Relaxed surfaces of Rb2PbTe2 (Ibam)

Miller indices refer to the conventional cell with roughly a = 8.0 Å, b = 15.1 Å, c = 7.8 Å. A slab's termination, or an adsorbate's site, needn't be the most stable one. Unless it was free, the lattice is the bulk crystal's, which may come from another functional.

A (101) slab (6 Pb, 12 Rb and 12 Te atoms), relaxed in r2SCAN:
30
Lattice="9.3413 0 0 -2.5497 8.9866 0 0 0 30.871" pbc="T T F"
Pb 4.415 5.772 8.123
Rb -1.225 6.788 8.398
Te 1.728 4.777 8.491
Rb 4.039 1.898 8.957
Te 4.491 8.697 8.964
Rb -0.41 2.719 10.637
Te 5.785 4.619 10.662
Pb 5.971 7.728 11.408
Te -0.456 8.947 11.358
Rb 2.363 6.577 11.625
Rb 4.497 2.446 13.45
Pb 0.771 1.044 14.05
Te 4.618 8.975 13.991
Te 1.075 4.174 14.16
Rb 7.351 6.12 14.548
Rb 2.589 7.032 16.323
Te -0.476 8.978 16.711
Pb 2.377 3.122 16.821
Te 5.321 4.177 16.88
Rb 7.993 1.719 17.421
Rb -1.765 6.575 19.246
Te 1.054 4.205 19.513
Pb 3.969 5.424 19.463
Rb 3.558 1.446 20.234
Te 4.155 8.534 20.209
Rb 8.451 2.267 21.914
Te 5.449 4.455 21.907
Te -1.13 8.375 22.38
Rb 1.824 6.364 22.473
Pb 5.525 7.38 22.748

A (211) slab (6 Pb, 12 Rb and 12 Te atoms), relaxed in r2SCAN with the first 10 atoms held:
30
Lattice="9.3413 0 0 0.5984 14.3014 0 0 0 25.2927" pbc="T T F"
Te 5.314 5.59 11.48
Pb 2.361 4.528 11.764
Rb 1.073 12.389 11.965
Te 4.176 10.493 12.439
Rb 7.62 8.625 12.564
Rb 8.017 3.449 12.729
Te 2.12 1.581 12.853
Rb 5.822 13.987 13.328
Pb 3.935 7.546 13.529
Te 0.982 6.484 13.813
Pb 9.129 12.662 8.058
Te 2.586 13.548 8.627
Rb 7.667 6.584 8.751
Te 1.239 4.546 8.942
Rb 4.316 2.276 9.29
Te 8.84 9.994 9.402
Rb 5.571 11.646 9.371
Pb 0.592 1.548 10.018
Rb 2.45 8.02 10.083
Te 7.122 0.136 10.172
Te 8.516 11.938 15.121
Rb 3.846 4.054 15.209
Pb 5.704 10.526 15.274
Rb 0.725 0.428 15.922
Te 6.798 2.08 15.89
Rb 1.98 9.798 16.003
Te 5.057 7.528 16.351
Rb 7.97 5.49 16.541
Te 4.309 12.827 16.666
Pb 7.107 13.713 17.235

A (011) slab (4 Pb, 8 Rb and 8 Te atoms), relaxed in r2SCAN:
20
Lattice="8.2505 0 0 -4.1253 8.3811 0 0 0 27.9831" pbc="T T F"
Rb 3.009 1.977 8.322
Te 6.705 1.43 8.37
Pb 4.227 7.483 8.612
Rb -1.199 4.745 9.756
Te 2.502 5.251 9.875
Te -2.237 8.188 11.097
Rb 5.593 0.131 11.593
Pb 4.239 5.854 12.321
Rb 1.413 2.977 12.964
Te 5.997 3.418 13.219
Te 2.254 6.326 14.764
Rb -1.413 6.768 15.019
Pb 4.011 3.891 15.662
Rb 6.782 1.233 16.39
Te 2.237 1.556 16.886
Te 5.748 4.494 18.108
Rb 1.199 4.999 18.227
Pb 4.024 2.261 19.371
Te 1.545 8.315 19.613
Rb -3.009 7.768 19.661
